Relaxed structures from a DFT study of interstitial Li at the quadruple Shockley stacking fault (4,4) on (0001) in SiC (P63mc); 4H polytype

They can include metastable forms, forms that only their symmetry keeps from distorting, and reference structures, such as a clean host or a free molecule. Many lattices were held, and may come from another functional. Learned potentials proposed many of the starting structures, and made any amorphous part.

A periodic cell with the fault and a point defect at one site (144 C, 1 Li and 144 Si atoms, charge +1), relaxed in r2SCAN:
289
Lattice="9.2277 -5.3276 0 0 10.6552 0 0 0 30.1986" pbc="T T T"
Si 4.615 -2.665 0.015
Si 7.69 -2.663 0.015
Si 0.001 0 0.016
Si 3.077 -0.001 0.016
Si 6.154 0 0.016
Si 1.539 2.664 0.016
Si 4.616 2.664 0.016
Si 7.692 2.664 0.015
Si 0 5.328 0.016
Si 3.077 5.328 0.016
Si 6.154 5.328 0.015
Si 1.54 7.99 0.016
C 4.615 -2.665 1.903
C 7.691 -2.664 1.903
C 0.001 0 1.903
C 3.077 -0.001 1.903
C 6.153 -0.001 1.903
C 1.539 2.663 1.903
C 4.615 2.663 1.903
C 7.692 2.664 1.903
C 0.001 5.327 1.903
C 3.077 5.327 1.903
C 6.154 5.327 1.903
C 1.539 7.99 1.903
Si 6.153 -3.552 2.53
Si 1.539 -0.889 2.529
Si 4.615 -0.889 2.529
Si 7.691 -0.888 2.53
Si 0.001 1.775 2.529
Si 3.077 1.775 2.53
Si 6.153 1.775 2.529
Si 1.539 4.439 2.529
Si 4.615 4.439 2.529
Si 7.691 4.439 2.53
Si 0.001 7.103 2.53
Si 3.077 7.103 2.53
C 6.153 -3.553 4.413
C 1.539 -0.889 4.413
C 4.615 -0.889 4.413
C 7.691 -0.889 4.413
C 0.001 1.775 4.413
C 3.077 1.775 4.413
C 6.153 1.775 4.413
C 1.539 4.439 4.413
C 4.615 4.439 4.413
C 7.691 4.439 4.413
C 0.001 7.103 4.413
C 3.077 7.103 4.413
Si 7.691 -4.44 5.044
Si 3.077 -1.777 5.044
Si 6.153 -1.777 5.044
Si 1.539 0.887 5.044
Si 4.615 0.887 5.044
Si 7.691 0.887 5.044
Si 0.001 3.551 5.044
Si 3.077 3.551 5.044
Si 6.153 3.551 5.044
Si 1.539 6.215 5.044
Si 4.615 6.215 5.044
Si 0.001 8.878 5.044
C 7.691 -4.441 6.935
C 3.077 -1.777 6.935
C 6.153 -1.777 6.935
C 1.539 0.887 6.935
C 4.615 0.887 6.935
C 7.691 0.887 6.935
C 0.001 3.551 6.935
C 3.077 3.551 6.935
C 6.153 3.551 6.935
C 1.539 6.215 6.935
C 4.615 6.215 6.935
C 0.001 8.878 6.935
Si 6.153 -3.553 7.557
Si 1.539 -0.889 7.558
Si 4.615 -0.889 7.558
Si 7.69 -0.889 7.557
Si 0.001 1.775 7.558
Si 3.077 1.775 7.558
Si 6.153 1.775 7.558
Si 1.539 4.439 7.558
Si 4.615 4.439 7.558
Si 7.691 4.439 7.557
Si 0.001 7.103 7.558
Si 3.077 7.102 7.557
C 6.152 -3.553 9.446
C 1.539 -0.889 9.446
C 4.614 -0.889 9.446
C 7.69 -0.889 9.446
C 0.001 1.775 9.446
C 3.077 1.775 9.446
C 6.152 1.775 9.446
C 1.539 4.439 9.446
C 4.615 4.439 9.446
C 7.691 4.439 9.446
C 0.001 7.102 9.446
C 3.077 7.102 9.446
Si 4.614 -2.665 10.068
Si 7.69 -2.665 10.068
Si 0.001 -0.001 10.068
Si 3.077 -0.001 10.068
Si 6.152 -0.001 10.068
Si 1.538 2.663 10.068
Si 4.615 2.663 10.068
Si 7.69 2.663 10.068
Si 0 5.327 10.068
Si 3.077 5.326 10.068
Si 6.153 5.327 10.068
Si 1.539 7.99 10.068
C 7.69 -2.664 11.959
C 0.001 -0.001 11.959
C 3.076 -0.001 11.96
C 6.152 -0.001 11.959
C 1.538 2.663 11.96
C 4.614 2.663 11.96
C 7.69 2.663 11.959
C 0 5.327 11.959
C 3.076 5.327 11.959
C 6.153 5.327 11.959
C 1.539 7.99 11.959
C 4.614 7.99 11.959
Si 7.69 -4.44 12.578
Si 6.151 -1.777 12.578
Si 1.538 0.887 12.579
Si 4.614 0.887 12.579
Si 7.69 0.888 12.578
Si 0 3.551 12.579
Si 3.076 3.551 12.579
Si 6.153 3.551 12.579
Si 1.538 6.214 12.578
Si 4.615 6.214 12.578
Si 0.001 8.878 12.578
Si 3.076 8.878 12.579
C 7.69 -4.439 14.47
C 6.15 -1.777 14.47
C 9.226 -1.776 14.472
C 1.538 0.887 14.472
C 4.614 0.887 14.472
C 7.689 0.889 14.47
C 3.076 3.551 14.472
C 6.153 3.552 14.472
C 1.537 6.214 14.47
C 4.615 6.214 14.47
C 0.002 8.878 14.47
C 3.076 8.877 14.472
Si 6.152 -3.552 15.095
Si 1.538 -0.888 15.094
Si 4.613 -0.888 15.094
Si 7.685 -0.886 15.09
Si 0 1.775 15.094
Si 3.076 1.775 15.094
Si 6.151 1.776 15.094
Si 1.538 4.439 15.094
Si 4.614 4.439 15.094
Si 7.694 4.441 15.091
Si 0 7.103 15.095
Si 3.076 7.098 15.091
C 6.152 -3.552 16.995
C 1.541 -0.889 16.995
C 4.611 -0.889 16.995
C 7.679 -0.882 16.987
C 0.001 1.778 16.995
C 3.076 1.775 16.993
C 6.15 1.778 16.995
C 1.536 4.437 16.995
C 4.615 4.437 16.995
C 7.7 4.445 16.988
C 0 7.103 16.995
C 3.076 7.091 16.987
Si 7.691 -4.436 17.613
Si 6.147 -1.777 17.613
Si 9.212 -1.768 17.588
Si 1.54 0.889 17.61
Si 4.611 0.889 17.611
Si 7.688 0.891 17.613
Si 3.076 3.548 17.61
Si 6.166 3.56 17.589
Si 1.535 6.212 17.612
Si 4.616 6.211 17.613
Si 0.004 8.879 17.613
Si 3.076 8.862 17.588
C 7.699 -4.429 19.506
C 6.137 -1.774 19.506
C 9.166 -1.741 19.481
C 1.55 0.894 19.516
C 4.601 0.894 19.516
C 7.68 0.899 19.506
C 3.075 3.537 19.516
C 6.212 3.586 19.482
C 1.533 6.201 19.506
C 4.619 6.201 19.506
C 3.076 8.807 19.482
C 0.014 8.881 19.506
Si 7.663 -2.661 20.139
Si 3.076 -0.143 20.084
Si 0.002 0.001 20.141
Si 6.149 0.001 20.141
Si 9.211 0.021 20.139
Si 1.415 2.734 20.084
Si 4.734 2.733 20.085
Si 7.715 2.667 20.139
Si 3.076 5.324 20.141
Si 6.168 5.348 20.139
Si 1.527 7.966 20.139
Si 4.624 7.966 20.139
Li 3.07 1.772 20.776
C 4.613 -2.664 22.023
C 7.69 -2.663 22.023
C -0.001 -0.001 22.025
C 3.076 0.011 22.017
C 6.153 0 22.026
C 1.548 2.658 22.017
C 4.603 2.657 22.017
C 7.689 2.665 22.023
C -0.001 5.327 22.023
C 3.076 5.328 22.025
C 6.153 5.326 22.023
C 1.539 7.991 22.023
Si 6.152 -3.552 22.66
Si 9.225 -3.556 22.658
Si 4.619 -0.889 22.658
Si 7.69 -0.888 22.659
Si 6.155 1.772 22.658
Si 1.54 4.444 22.658
Si 4.612 4.444 22.658
Si 7.69 4.439 22.659
Si 0 7.103 22.66
Si 3.076 7.103 22.659
Si 1.534 9.766 22.658
Si 3.076 1.776 22.81
C 6.153 -3.552 24.54
C 1.54 -0.886 24.541
C 4.614 -0.886 24.541
C 7.691 -0.888 24.541
C 0.003 1.776 24.541
C 6.151 1.776 24.541
C 1.54 4.438 24.541
C 4.614 4.438 24.541
C 7.69 4.439 24.541
C 0.001 7.103 24.539
C 3.077 7.104 24.541
C 3.077 1.776 24.617
Si 7.689 -4.44 25.179
Si 3.077 -1.777 25.181
Si 6.154 -1.777 25.179
Si 1.522 0.878 25.204
Si 4.632 0.878 25.204
Si 7.692 0.887 25.179
Si 0 3.552 25.181
Si 3.077 3.571 25.204
Si 6.153 3.552 25.181
Si 1.539 6.217 25.179
Si 4.615 6.217 25.179
Si 0 8.878 25.179
C 7.691 -4.44 27.066
C 3.077 -1.776 27.067
C 6.153 -1.776 27.066
C 1.535 0.886 27.079
C 4.619 0.886 27.079
C 7.691 0.888 27.066
C 0.002 3.551 27.067
C 3.077 3.556 27.079
C 6.153 3.551 27.067
C 1.539 6.216 27.066
C 4.615 6.216 27.066
C 0.001 8.879 27.066
Si 6.153 -3.552 27.697
Si 9.225 -3.551 27.702
Si 4.616 -0.892 27.702
Si 7.691 -0.888 27.697
Si 3.077 1.776 27.703
Si 6.157 1.777 27.702
Si 1.537 4.442 27.702
Si 4.618 4.442 27.702
Si 7.691 4.44 27.697
Si 0.001 7.103 27.697
Si 3.077 7.103 27.697
Si 1.538 9.763 27.702
C 6.153 -3.552 29.577
C 1.539 -0.89 29.58
C 4.615 -0.89 29.58
C 7.691 -0.888 29.577
C 0 1.776 29.58
C 3.077 1.776 29.581
C 6.154 1.776 29.58
C 1.538 4.44 29.58
C 4.617 4.44 29.58
C 7.692 4.44 29.577
C 0.002 7.103 29.577
C 3.077 7.103 29.577

A periodic cell with the fault and a point defect at one site (144 C, 1 Li and 144 Si atoms, charge +1), relaxed in r2SCAN:
289
Lattice="9.2277 -5.3276 0 0 10.6552 0 0 0 30.1986" pbc="T T T"
Si 7.696 -2.676 0.005
Si 1.534 2.666 0.007
Si 7.689 2.666 0.007
Si 0.013 5.327 0.005
Si 3.066 5.343 0.005
Si 6.156 5.342 0.005
Si 9.209 5.327 0.005
Si 1.526 7.979 0.005
Si 4.611 7.99 0.007
Li 4.613 0.883 1.106
C 7.684 -2.663 1.897
C 0 0.003 1.897
C 3.07 -0.002 1.892
C 6.153 -0.002 1.893
C 9.222 0.003 1.897
C 1.521 2.673 1.9
C 4.611 2.667 1.892
C 7.702 2.673 1.901
C 3.072 5.324 1.897
C 6.151 5.324 1.897
C 1.54 7.993 1.897
C 4.611 7.974 1.901
Si 9.217 -3.55 2.532
Si 7.693 -0.891 2.533
Si 1.531 4.447 2.532
Si 4.611 4.446 2.532
Si 7.692 4.447 2.533
Si 0.006 7.105 2.532
Si 3.07 7.096 2.533
Si 6.153 7.096 2.532
Si 1.53 9.765 2.533
Si 4.612 -0.944 2.568
Si 3.026 1.804 2.567
Si 6.198 1.804 2.567
C 9.224 -3.551 4.413
C 1.537 -0.887 4.412
C 4.612 -0.891 4.426
C 7.686 -0.887 4.412
C 3.07 1.779 4.425
C 6.153 1.779 4.425
C 1.535 4.441 4.413
C 4.612 4.439 4.412
C 7.688 4.442 4.413
C -0.001 7.104 4.413
C 3.073 7.103 4.413
C 6.15 7.103 4.413
Si 7.688 -4.439 5.054
Si 6.155 -1.78 5.058
Si 9.226 -1.775 5.052
Si 1.529 0.887 5.058
Si 4.612 0.889 5.056
Si 7.694 0.887 5.058
Si 3.072 3.559 5.058
Si 6.151 3.56 5.058
Si 9.225 3.552 5.052
Si 1.536 6.216 5.054
Si 4.612 6.217 5.052
Si 3.068 8.875 5.058
C 7.688 -4.439 6.939
C 6.151 -1.775 6.941
C 9.226 -1.775 6.938
C 1.535 0.888 6.94
C 4.612 0.889 6.938
C 7.689 0.888 6.941
C 3.074 3.554 6.941
C 6.15 3.554 6.94
C 9.226 3.553 6.938
C 1.536 6.217 6.939
C 4.612 6.216 6.938
C 3.073 8.88 6.941
Si 9.225 -3.55 7.571
Si 4.612 -0.888 7.571
Si 7.689 -0.887 7.572
Si 3.073 1.777 7.57
Si 6.151 1.777 7.57
Si 9.227 1.777 7.571
Si 1.535 4.441 7.571
Si 4.612 4.442 7.572
Si 7.689 4.441 7.571
Si 3.074 7.104 7.571
Si 6.15 7.103 7.571
Si 1.535 9.768 7.572
C 6.15 -3.551 9.451
C 9.226 -3.55 9.451
C 1.536 -0.887 9.451
C 4.612 -0.887 9.45
C 7.688 -0.887 9.451
C 3.074 1.777 9.45
C 6.15 1.777 9.45
C 9.226 1.777 9.451
C 1.536 4.441 9.451
C 4.612 4.441 9.451
C 7.688 4.441 9.451
C 3.074 7.105 9.451
Si 9.226 -5.326 10.082
Si 4.612 -2.663 10.082
Si 7.688 -2.663 10.082
Si 3.074 0.001 10.081
Si 6.15 0.001 10.082
Si 9.226 0.001 10.082
Si 1.536 2.665 10.081
Si 4.612 2.665 10.081
Si 7.688 2.665 10.082
Si 3.074 5.329 10.082
Si 6.15 5.329 10.082
Si 1.536 7.993 10.082
C 9.226 -5.326 11.964
C 4.612 -2.662 11.964
C 7.688 -2.662 11.964
C 3.074 0.002 11.964
C 6.15 0.002 11.964
C 9.226 0.002 11.964
C 1.537 2.666 11.964
C 4.612 2.666 11.964
C 7.688 2.665 11.964
C 3.074 5.329 11.964
C 6.15 5.329 11.964
C 1.536 7.993 11.964
Si 7.688 -4.438 12.592
Si 3.074 -1.774 12.592
Si 6.15 -1.774 12.592
Si 9.226 -1.774 12.592
Si 1.536 0.89 12.592
Si 4.612 0.89 12.592
Si 7.688 0.89 12.592
Si 3.074 3.554 12.592
Si 6.15 3.554 12.592
Si 9.226 3.554 12.592
Si 1.536 6.217 12.592
Si 4.612 6.218 12.592
C 7.688 -4.437 14.476
C 3.074 -1.773 14.476
C 6.15 -1.773 14.476
C 9.226 -1.773 14.476
C 1.536 0.89 14.476
C 4.612 0.89 14.476
C 7.688 0.89 14.476
C 3.074 3.554 14.476
C 6.15 3.554 14.476
C 9.226 3.554 14.476
C 1.536 6.218 14.476
C 4.612 6.218 14.476
Si 6.15 -3.549 15.107
Si 9.226 -3.549 15.107
Si 1.536 -0.886 15.107
Si 4.612 -0.885 15.107
Si 7.688 -0.886 15.107
Si 3.074 1.778 15.107
Si 6.15 1.778 15.107
Si 9.226 1.778 15.107
Si 1.536 4.442 15.107
Si 4.612 4.442 15.107
Si 7.688 4.442 15.107
Si 3.074 7.106 15.107
C 6.15 -3.549 16.999
C 9.226 -3.549 16.999
C 1.536 -0.885 16.999
C 4.612 -0.885 16.999
C 7.688 -0.885 16.999
C 3.074 1.778 16.999
C 6.15 1.778 16.999
C 9.226 1.778 16.999
C 1.536 4.442 16.999
C 4.612 4.442 16.999
C 7.688 4.442 16.999
C 3.074 7.106 16.999
Si 7.688 -4.437 17.621
Si 3.074 -1.773 17.621
Si 6.15 -1.773 17.621
Si 9.226 -1.773 17.621
Si 1.536 0.891 17.621
Si 4.612 0.891 17.622
Si 7.688 0.891 17.622
Si 3.074 3.554 17.621
Si 6.15 3.554 17.621
Si 9.225 3.554 17.621
Si 1.536 6.218 17.621
Si 4.612 6.218 17.621
C 7.687 -4.437 19.51
C 3.073 -1.773 19.51
C 6.149 -1.773 19.51
C 9.225 -1.773 19.509
C 1.535 0.891 19.51
C 4.611 0.891 19.51
C 7.687 0.891 19.51
C 3.073 3.555 19.51
C 6.149 3.555 19.51
C 9.225 3.555 19.509
C 1.535 6.218 19.51
C 4.611 6.219 19.51
Si 9.225 -5.325 20.132
Si 4.611 -2.661 20.132
Si 7.687 -2.661 20.132
Si 3.073 0.003 20.132
Si 6.149 0.003 20.133
Si 9.225 0.003 20.132
Si 1.535 2.667 20.132
Si 4.611 2.667 20.132
Si 7.687 2.667 20.132
Si 3.073 5.331 20.132
Si 6.149 5.331 20.132
Si 1.535 7.994 20.132
C 9.224 -5.325 22.023
C 4.61 -2.661 22.023
C 7.687 -2.661 22.023
C 3.072 0.003 22.024
C 6.149 0.003 22.024
C 9.225 0.002 22.023
C 1.535 2.667 22.023
C 4.61 2.667 22.024
C 7.686 2.667 22.023
C 3.073 5.331 22.023
C 6.148 5.331 22.023
C 1.534 7.995 22.023
Si 6.149 -3.549 22.643
Si 9.225 -3.55 22.643
Si 1.534 -0.885 22.644
Si 4.61 -0.885 22.643
Si 7.687 -0.885 22.643
Si 3.073 1.779 22.643
Si 6.148 1.779 22.643
Si 9.224 1.778 22.643
Si 1.535 4.443 22.643
Si 4.61 4.443 22.644
Si 7.686 4.443 22.643
Si 3.072 7.107 22.643
C 9.225 -3.551 24.535
C 6.149 -3.548 24.535
C 1.533 -0.886 24.537
C 4.61 -0.885 24.536
C 7.687 -0.886 24.537
C 3.073 1.778 24.536
C 6.148 1.778 24.536
C 9.224 1.777 24.535
C 1.536 4.442 24.535
C 4.61 4.443 24.537
C 7.685 4.443 24.535
C 3.071 7.107 24.535
Si 7.686 -4.437 25.16
Si 3.072 -1.773 25.159
Si 6.148 -1.774 25.158
Si 1.534 0.89 25.159
Si 4.61 0.89 25.159
Si 7.686 0.89 25.158
Si 0 3.552 25.156
Si 3.073 3.554 25.159
Si 6.148 3.554 25.159
Si 9.221 3.552 25.156
Si 1.535 6.218 25.16
Si 4.611 6.221 25.156
C 7.687 -4.438 27.06
C 3.072 -1.773 27.06
C 6.15 -1.773 27.06
C 1.535 0.888 27.06
C 4.611 0.89 27.059
C 7.686 0.888 27.06
C 0.005 3.549 27.053
C 9.217 3.549 27.053
C 3.075 3.554 27.06
C 6.147 3.554 27.06
C 1.535 6.217 27.06
C 4.611 6.226 27.053
Si 9.226 -3.552 27.677
Si 6.15 -3.548 27.677
Si 4.611 -0.885 27.673
Si 7.698 -0.893 27.658
Si 3.074 1.777 27.673
Si 6.148 1.777 27.673
Si 9.224 1.775 27.677
Si 1.537 4.442 27.677
Si 7.684 4.441 27.677
Si 4.611 4.454 27.658
Si 3.072 7.107 27.677
Si 1.524 9.762 27.658
C 7.726 -0.91 29.55
C 6.152 -3.543 29.57
C 4.611 -0.879 29.58
C 0.003 1.771 29.57
C 3.08 1.772 29.579
C 6.142 1.772 29.58
C 9.22 1.771 29.57
C 1.543 4.439 29.57
C 7.679 4.439 29.57
C 4.611 4.485 29.55
C 3.071 7.112 29.57
C 1.496 9.746 29.55
Si 2.996 -0.044 30.146
Si 6.227 -0.044 30.146
Si 4.611 2.752 30.147

A periodic cell with the fault and a point defect at one site (144 C, 1 Li and 144 Si atoms, charge +1), relaxed in r2SCAN:
289
Lattice="9.2277 -5.3276 0 0 10.6552 0 0 0 30.1986" pbc="T T T"
C 7.687 -2.662 1.895
C 3.073 0.002 1.889
C 6.166 0.006 1.886
C 9.225 0.002 1.893
C 1.523 2.679 1.886
C 4.624 2.679 1.886
C 7.687 2.666 1.896
C 3.073 5.33 1.895
C 6.149 5.33 1.894
C 9.207 5.334 1.886
C 1.53 7.977 1.886
C 4.617 7.977 1.886
Si 9.221 -3.547 2.518
Si 4.67 -0.92 2.467
Si 7.697 -0.888 2.519
Si 3.073 1.846 2.468
Si 6.153 1.78 2.518
Si 9.218 1.77 2.519
Si 7.677 4.439 2.519
Si 1.532 4.452 2.519
Si 4.615 4.452 2.519
Si 3.074 7.101 2.518
Si 6.156 7.098 2.519
Si 1.476 9.735 2.468
Li 3.073 0.002 3.781
C 9.208 -3.54 4.408
C 4.616 -0.889 4.409
C 7.684 -0.881 4.407
C 3.074 1.783 4.409
C 6.167 1.788 4.408
C 1.533 4.436 4.407
C 4.614 4.437 4.407
C 7.691 4.446 4.408
C 0.004 7.105 4.407
C 3.074 7.085 4.408
C 6.144 7.105 4.407
C 1.531 9.767 4.41
Si 6.157 -1.778 5.049
Si 9.219 -1.766 5.049
Si 7.698 0.892 5.049
Si 9.218 3.549 5.049
Si 3.074 3.562 5.049
Si 6.157 3.562 5.049
Si 1.532 6.207 5.049
Si 4.615 6.208 5.049
Si 7.677 6.219 5.049
Si 1.477 0.924 5.095
Si 4.671 0.924 5.095
Si 3.073 8.813 5.096
C 7.686 -4.437 6.938
C 6.149 -1.774 6.935
C 9.224 -1.774 6.937
C 7.69 0.891 6.937
C 3.074 3.552 6.935
C 6.152 3.554 6.937
C 1.537 6.215 6.937
C 4.612 6.215 6.937
C -0.001 8.881 6.935
C 1.53 0.893 6.957
C 4.618 0.893 6.956
C 3.074 8.874 6.956
Si 9.215 -3.544 7.582
Si 4.617 -0.889 7.579
Si 7.688 -0.885 7.57
Si 3.074 1.784 7.579
Si 6.161 1.783 7.581
Si 1.535 4.44 7.571
Si 4.614 4.44 7.57
Si 7.688 4.443 7.571
Si 0 7.104 7.571
Si 3.074 7.093 7.581
Si 6.148 7.104 7.571
Si 1.531 9.766 7.579
C 4.612 4.44 9.45
C 6.149 -3.55 9.45
C 9.224 -3.549 9.456
C 1.536 -0.887 9.454
C 4.613 -0.887 9.454
C 7.687 -0.886 9.45
C 3.074 1.778 9.454
C 6.153 1.778 9.456
C 1.536 4.441 9.45
C 7.689 4.441 9.45
C -0.001 7.105 9.45
C 3.074 7.102 9.456
Si 9.224 -5.326 10.086
Si 4.613 -2.664 10.086
Si 7.685 -2.661 10.086
Si 3.075 0.001 10.086
Si 6.152 0.002 10.086
Si 9.226 0.001 10.083
Si 1.535 2.667 10.086
Si 4.614 2.666 10.086
Si 7.69 2.666 10.086
Si 3.074 5.326 10.086
Si 6.15 5.329 10.083
Si 1.536 7.991 10.086
C 9.226 -5.326 11.966
C 4.612 -2.663 11.966
C 7.687 -2.662 11.966
C 3.074 0.001 11.965
C 6.15 0.001 11.966
C 9.226 0.001 11.964
C 1.536 2.665 11.966
C 4.612 2.665 11.966
C 7.689 2.666 11.966
C 3.074 5.328 11.966
C 6.15 5.328 11.964
C 1.536 7.993 11.966
Si 7.687 -4.439 12.595
Si 3.074 -1.775 12.596
Si 6.15 -1.775 12.596
Si 9.226 -1.774 12.596
Si 1.536 0.889 12.596
Si 4.613 0.889 12.596
Si 7.689 0.889 12.595
Si 3.074 3.553 12.596
Si 6.15 3.553 12.596
Si 9.226 3.553 12.596
Si 1.536 6.217 12.595
Si 4.612 6.216 12.595
C 7.688 -4.438 14.477
C 3.074 -1.774 14.477
C 6.15 -1.775 14.478
C 9.226 -1.775 14.477
C 1.536 0.889 14.477
C 4.612 0.889 14.477
C 7.688 0.889 14.477
C 3.074 3.553 14.478
C 6.15 3.553 14.477
C 9.226 3.553 14.478
C 1.536 6.217 14.477
C 4.612 6.217 14.477
Si 6.15 -3.551 15.11
Si 9.226 -3.55 15.11
Si 1.536 -0.887 15.111
Si 4.612 -0.887 15.11
Si 7.688 -0.886 15.11
Si 3.074 1.777 15.111
Si 6.15 1.777 15.11
Si 9.226 1.777 15.11
Si 1.536 4.441 15.11
Si 4.612 4.441 15.11
Si 7.688 4.441 15.11
Si 3.074 7.105 15.11
C 6.149 -3.55 17
C 9.225 -3.55 17
C 1.536 -0.886 17
C 4.611 -0.886 17
C 7.687 -0.887 17
C 3.074 1.777 17
C 6.15 1.777 17
C 9.225 1.777 17
C 1.536 4.441 17
C 4.612 4.441 17
C 7.687 4.441 17
C 3.074 7.105 16.999
Si 7.687 -4.438 17.625
Si 3.074 -1.774 17.625
Si 6.149 -1.774 17.625
Si 9.225 -1.774 17.625
Si 1.536 0.89 17.624
Si 4.612 0.889 17.625
Si 7.687 0.889 17.624
Si 3.074 3.553 17.625
Si 6.149 3.553 17.624
Si 9.225 3.553 17.625
Si 1.536 6.217 17.625
Si 4.611 6.217 17.624
C 7.687 -4.437 19.511
C 3.073 -1.774 19.51
C 6.149 -1.774 19.51
C 9.225 -1.774 19.51
C 1.535 0.89 19.51
C 4.611 0.89 19.51
C 7.687 0.89 19.51
C 3.073 3.554 19.51
C 6.149 3.554 19.51
C 9.225 3.554 19.51
C 1.535 6.218 19.51
C 4.611 6.218 19.51
Si 9.225 -5.325 20.135
Si 4.611 -2.662 20.135
Si 7.687 -2.662 20.135
Si 3.073 0.002 20.135
Si 6.149 0.002 20.135
Si 9.225 0.002 20.135
Si 1.535 2.666 20.135
Si 4.611 2.666 20.135
Si 7.687 2.666 20.135
Si 3.073 5.33 20.135
Si 6.149 5.33 20.135
Si 1.535 7.993 20.135
C 9.224 -5.325 22.024
C 4.61 -2.661 22.024
C 7.686 -2.662 22.024
C 3.072 0.002 22.024
C 6.148 0.002 22.024
C 9.224 0.002 22.024
C 1.534 2.666 22.024
C 4.61 2.666 22.024
C 7.686 2.666 22.023
C 3.072 5.33 22.024
C 6.148 5.33 22.024
C 1.534 7.994 22.024
Si 6.148 -3.549 22.646
Si 9.224 -3.549 22.646
Si 1.534 -0.886 22.646
Si 4.61 -0.886 22.646
Si 7.686 -0.886 22.646
Si 3.072 1.778 22.646
Si 6.148 1.778 22.645
Si 9.224 1.778 22.646
Si 1.534 4.442 22.646
Si 4.61 4.442 22.646
Si 7.686 4.442 22.646
Si 3.072 7.106 22.646
C 6.148 -3.549 24.536
C 9.224 -3.55 24.536
C 1.534 -0.885 24.536
C 4.61 -0.885 24.536
C 7.686 -0.886 24.536
C 3.072 1.778 24.536
C 6.148 1.778 24.536
C 9.223 1.778 24.535
C 1.534 4.442 24.536
C 4.61 4.442 24.535
C 7.686 4.442 24.536
C 3.072 7.106 24.536
Si 7.686 -4.437 25.16
Si 3.072 -1.773 25.161
Si 6.148 -1.773 25.161
Si 9.224 -1.773 25.16
Si 1.534 0.89 25.161
Si 4.61 0.89 25.161
Si 7.686 0.89 25.16
Si 3.072 3.554 25.161
Si 6.148 3.554 25.16
Si 9.224 3.554 25.161
Si 1.534 6.218 25.16
Si 4.61 6.218 25.16
C 7.686 -4.438 27.057
C 3.072 -1.774 27.059
C 6.148 -1.774 27.059
C 9.224 -1.773 27.057
C 1.534 0.89 27.06
C 4.61 0.89 27.059
C 7.686 0.89 27.057
C 3.072 3.554 27.059
C 6.148 3.554 27.057
C 9.224 3.554 27.059
C 1.534 6.218 27.057
C 4.611 6.218 27.057
Si 6.149 -3.55 27.674
Si 9.223 -3.549 27.673
Si 1.534 -0.886 27.674
Si 4.611 -0.886 27.674
Si 7.687 -0.886 27.674
Si 3.072 1.779 27.674
Si 6.149 1.779 27.673
Si 9.223 1.778 27.674
Si 1.534 4.443 27.673
Si 4.61 4.443 27.673
Si 7.685 4.442 27.674
Si 3.072 7.105 27.673
C 6.15 -3.551 29.566
C 9.222 -3.548 29.566
C 1.533 -0.886 29.571
C 4.612 -0.886 29.572
C 7.688 -0.887 29.566
C 3.072 1.78 29.572
C 6.15 1.779 29.566
C 9.223 1.777 29.566
C 1.534 4.444 29.566
C 4.61 4.444 29.566
C 7.684 4.441 29.566
C 3.072 7.104 29.566
Si 7.685 -2.661 30.194
Si 3.072 0.002 30.184
Si 6.156 0.005 30.184
Si 9.224 0.002 30.193
Si 1.529 2.671 30.185
Si 4.616 2.671 30.184
Si 7.687 2.667 30.194
Si 3.072 5.329 30.194
Si 6.148 5.33 30.193
Si 9.217 5.332 30.184
Si 1.533 7.987 30.185
Si 4.612 7.987 30.184
